Relaxed structures: P-43m Cu3TaSe4(100) on F-43m InP(100)

2 cells of Cu3TaSe4(100) on 4 of InP(100), with [011] along [01-1]; the film is strained by +4.7% and +4.7% in the plane and −2.1% along its normal. The learned potential PET-MAD placed the film on the substrate, for up to three pairs of terminations. DFT then relaxed up to 6 Å on each side of the interface, with the rest of the substrate held and the rest of the film rigid, and the same atoms of each slab alone.

The interface (24 Cu, 32 In, 32 P, 32 Se and 8 Ta atoms), relaxed in r2SCAN+rVV10:
128
Lattice="0 8.3241 0 -8.3241 0 0 0 0 57.6" pbc="T T F"
In -0.001 0.005 6.782
In -4.163 4.167 6.782
P -4.161 1.784 6.987
P 0.001 2.387 6.989
P -8.323 5.946 6.987
P -4.161 6.549 6.989
In -6.242 2.08 8.542
In -2.084 2.08 8.543
In -6.247 6.242 8.543
In -2.08 6.242 8.542
P -6.236 4.16 10.031
P -2.088 4.161 10.031
P -6.25 8.323 10.031
P -2.074 8.322 10.031
In -4.162 0 11.494
In 0 0 11.494
In -4.162 4.162 11.494
In 0 4.162 11.494
P -4.162 2.081 12.966
P 0 2.081 12.966
P -4.162 6.243 12.966
P 0 6.243 12.966
In -6.243 2.081 14.437
In -2.081 2.081 14.437
In -6.243 6.243 14.437
In -2.081 6.243 14.437
P -6.243 0 15.909
P -2.081 0 15.909
P -6.243 4.162 15.909
P -2.081 4.162 15.909
In -4.162 0 17.38
In 0 0 17.38
In -4.162 4.162 17.38
In 0 4.162 17.38
P -4.162 2.081 18.852
P 0 2.081 18.852
P -4.162 6.243 18.852
P 0 6.243 18.852
In -6.243 2.081 20.323
In -2.081 2.081 20.323
In -6.243 6.243 20.323
In -2.081 6.243 20.323
P -6.243 0 21.795
P -2.081 0 21.795
P -6.243 4.162 21.795
P -2.081 4.162 21.795
In -4.162 0 23.266
In 0 0 23.266
In -4.162 4.162 23.266
In 0 4.162 23.266
P -8.323 2.091 24.741
P -4.161 2.073 24.733
P -8.323 6.232 24.741
P -4.161 6.251 24.733
In -6.233 2.155 26.218
In -2.088 2.155 26.218
In -6.233 6.168 26.217
In -2.088 6.168 26.216
P -6.443 -0.001 27.653
P -1.876 8.323 27.652
P -5.925 4.162 27.812
P -2.396 4.162 27.812
In -8.322 4.161 28.273
In -4.159 8.321 28.538
Cu -8.322 8.311 28.805
Se -8.319 2.075 30.524
Se -8.319 6.25 30.525
Se -4.157 2.046 30.558
Se -4.156 6.275 30.559
Ta -8.319 4.162 31.818
Ta -4.157 -0.001 31.894
Cu -6.255 2.063 31.873
Cu -2.059 2.063 31.873
Cu -6.254 6.26 31.874
Cu -2.059 6.261 31.875
Se -6.188 -0.001 33.25
Se -2.126 0 33.25
Se -6.308 4.162 33.205
Se -2.006 4.161 33.206
Cu -4.157 -0.001 34.621
Cu -8.318 4.161 34.592
Se -4.161 2.032 36.003
Se -8.315 2.126 36
Se -8.323 6.194 36.003
Se -4.152 6.288 36
Cu -6.24 2.077 37.368
Cu -2.075 2.078 37.357
Ta -8.319 4.159 37.362
Cu -6.236 6.239 37.357
Cu -2.078 6.239 37.368
Ta -4.157 8.321 37.362
Se -2.124 0.001 38.726
Se -6.287 4.162 38.726
Se -2.028 4.157 38.724
Se -6.19 8.319 38.724
Cu -8.321 4.16 40.113
Cu -4.159 8.322 40.113
Se -4.161 2.032 41.504
Se -8.315 2.126 41.501
Se -8.323 6.194 41.504
Se -4.152 6.288 41.501
Cu -6.24 2.077 42.869
Cu -2.075 2.078 42.858
Ta -8.319 4.159 42.863
Cu -6.236 6.239 42.858
Cu -2.078 6.239 42.869
Ta -4.157 8.321 42.863
Se -2.124 0.001 44.226
Se -6.287 4.162 44.226
Se -2.028 4.157 44.225
Se -6.19 8.319 44.225
Cu -8.321 4.16 45.614
Cu -4.159 8.322 45.614
Se -4.159 1.997 47.046
Se -8.32 2.128 46.968
Se -8.323 6.19 46.969
Se -4.159 6.321 47.046
Cu -6.283 2.025 48.348
Cu -2.037 2.02 48.343
Ta -8.321 4.159 48.314
Cu -6.282 6.296 48.342
Cu -2.036 6.292 48.35
Ta -4.158 8.321 48.474
Se -6.27 4.157 49.711
Se -2.048 4.158 49.708
Se -6.237 8.322 49.712
Se -2.078 8.32 49.715
Cu -8.321 4.154 50.844

The strained slab of P-43m Cu3TaSe4(100) alone (24 Cu, 32 Se and 8 Ta atoms), relaxed in r2SCAN+rVV10:
64
Lattice="0 8.3241 0 -8.3241 0 0 0 0 33.6" pbc="T T F"
Se -8.267 2.095 6.612
Se -8.268 6.22 6.61
Se -4.112 2.013 6.673
Se -4.113 6.304 6.673
Cu -0.184 8.319 7.831
Ta -8.281 4.158 7.943
Cu -6.192 2.082 8.002
Cu -2.035 2.053 8.011
Cu -6.194 6.236 8
Cu -2.036 6.262 8.01
Ta -4.13 8.32 7.975
Se -1.962 4.158 9.332
Se -6.286 4.16 9.352
Se -6.184 8.321 9.362
Se -2.118 8.32 9.439
Cu -8.295 4.16 10.724
Cu -4.202 8.322 10.771
Se -4.157 2.03 12.137
Se -8.311 2.125 12.134
Se -8.319 6.192 12.137
Se -4.149 6.287 12.134
Cu -6.236 2.076 13.503
Cu -2.071 2.076 13.492
Ta -8.315 4.157 13.496
Cu -6.233 6.238 13.492
Cu -2.074 6.238 13.503
Ta -4.153 8.319 13.496
Se -6.283 4.161 14.86
Se -2.025 4.155 14.859
Se -6.187 8.318 14.859
Se -2.121 8.323 14.86
Cu -8.317 4.159 16.247
Cu -4.155 8.321 16.247
Se -4.157 2.03 17.638
Se -8.311 2.125 17.635
Se -8.319 6.192 17.638
Se -4.149 6.287 17.635
Cu -6.236 2.076 19.003
Cu -2.071 2.076 18.992
Ta -8.315 4.157 18.997
Cu -6.233 6.238 18.992
Cu -2.074 6.238 19.003
Ta -4.153 8.319 18.997
Se -6.283 4.161 20.361
Se -2.025 4.155 20.359
Se -6.187 8.318 20.359
Se -2.121 8.323 20.361
Cu -8.317 4.159 21.748
Cu -4.155 8.321 21.748
Se -8.317 2.126 23.102
Se -8.319 6.188 23.103
Se -4.156 1.995 23.18
Se -4.155 6.319 23.18
Ta -8.318 4.157 24.448
Cu -6.279 2.023 24.483
Cu -2.033 2.018 24.477
Cu -6.278 6.294 24.477
Cu -2.033 6.29 24.484
Ta -4.154 8.319 24.609
Se -6.267 4.156 25.845
Se -2.044 4.156 25.842
Se -6.234 8.32 25.846
Se -2.075 8.318 25.849
Cu -8.317 4.153 26.978

The interface (24 Cu, 32 In, 32 P, 32 Se and 8 Ta atoms), relaxed in r2SCAN+rVV10:
128
Lattice="0 8.3241 0 -8.3241 0 0 0 0 60.48" pbc="T T F"
P -4.158 2.026 7.764
P -8.32 6.188 7.764
In -5.768 2.087 9.587
In -2.56 2.091 9.597
In -1.606 6.25 9.587
In -6.722 6.253 9.597
P -6.248 0.008 10.998
P -2.081 0.005 10.995
P -6.243 4.167 10.995
P -2.086 4.17 10.998
In -0.003 0.025 12.494
In -0.002 4.137 12.489
In -4.165 4.187 12.494
In -4.164 8.3 12.489
P -4.162 2.081 13.958
P 0 2.081 13.958
P -4.162 6.243 13.958
P 0 6.243 13.958
In -6.243 2.081 15.429
In -2.081 2.081 15.429
In -6.243 6.243 15.429
In -2.081 6.243 15.429
P -6.243 0 16.901
P -2.081 0 16.901
P -6.243 4.162 16.901
P -2.081 4.162 16.901
In -4.162 0 18.372
In 0 0 18.372
In -4.162 4.162 18.372
In 0 4.162 18.372
P -4.162 2.081 19.844
P 0 2.081 19.844
P -4.162 6.243 19.844
P 0 6.243 19.844
In -6.243 2.081 21.315
In -2.081 2.081 21.315
In -6.243 6.243 21.315
In -2.081 6.243 21.315
P -6.243 0 22.787
P -2.081 0 22.787
P -6.243 4.162 22.787
P -2.081 4.162 22.787
In -4.162 0 24.258
In 0 0 24.258
In -4.162 4.162 24.258
In 0 4.162 24.258
P -4.162 2.081 25.73
P 0 2.081 25.73
P -4.162 6.243 25.73
P 0 6.243 25.73
In -6.24 2.047 27.247
In -2.09 2.108 27.173
In -6.224 6.173 27.196
In -2.093 6.295 27.208
P -2.228 0.072 28.654
P -2.082 4.193 28.667
P -6.155 8.214 28.651
P -6.18 4.15 28.798
In -0.03 0.151 29.858
In -0.038 4.089 30.169
In -4.207 0.654 30.299
In -3.961 4.349 30.384
Cu -5.694 2.624 31.035
P -7.863 1.956 31.481
Se -0.953 6.398 31.573
P -3.301 6.605 31.688
Se -6.341 7.537 32.5
Se -2.293 3.15 32.851
Se -6.118 4.024 32.963
Ta -6.352 1.513 33.555
Cu -4.271 7.417 33.639
Ta -2.242 5.385 33.71
Cu -0.077 3.454 33.834
Cu -7.888 7.617 34.25
Cu -4.215 3.436 34.262
Se -4.268 1.163 35.011
Se -0.165 5.539 35.116
Se -8.226 1.412 35.201
Se -4.115 5.621 35.332
Cu -6.183 1.309 36.439
Cu -2.07 5.552 36.502
Se -6.177 3.387 37.888
Se -2.007 3.482 37.885
Se -2.015 7.549 37.888
Se -6.169 7.644 37.885
Ta -6.173 1.352 39.247
Cu -4.091 3.433 39.242
Ta -2.011 5.514 39.247
Cu -8.253 7.595 39.242
Cu -8.257 3.433 39.253
Cu -4.095 7.595 39.253
Se -8.207 1.35 40.609
Se -4.141 1.356 40.611
Se -8.303 5.518 40.611
Se -4.045 5.512 40.609
Cu -6.175 1.353 41.998
Cu -2.013 5.516 41.998
Se -6.177 3.387 43.389
Se -2.007 3.482 43.386
Se -2.015 7.549 43.389
Se -6.169 7.644 43.386
Ta -6.173 1.352 44.748
Cu -4.091 3.433 44.743
Ta -2.011 5.514 44.748
Cu -8.253 7.595 44.743
Cu -8.257 3.433 44.754
Cu -4.095 7.595 44.754
Se -8.207 1.35 46.11
Se -4.141 1.356 46.111
Se -8.303 5.518 46.111
Se -4.045 5.512 46.11
Cu -6.175 1.353 47.499
Cu -2.013 5.516 47.499
Se -6.176 3.352 48.931
Se -2.013 3.483 48.853
Se -2.015 7.545 48.854
Se -6.175 7.676 48.931
Cu -8.299 3.38 50.233
Cu -4.054 3.375 50.228
Ta -2.014 5.514 50.199
Cu -4.053 7.647 50.235
Cu -8.299 7.651 50.227
Ta -6.175 1.352 50.359
Se -8.254 1.353 51.597
Se -4.095 1.351 51.6
Se -8.287 5.513 51.596
Se -4.065 5.513 51.593
Cu -2.013 5.51 52.729
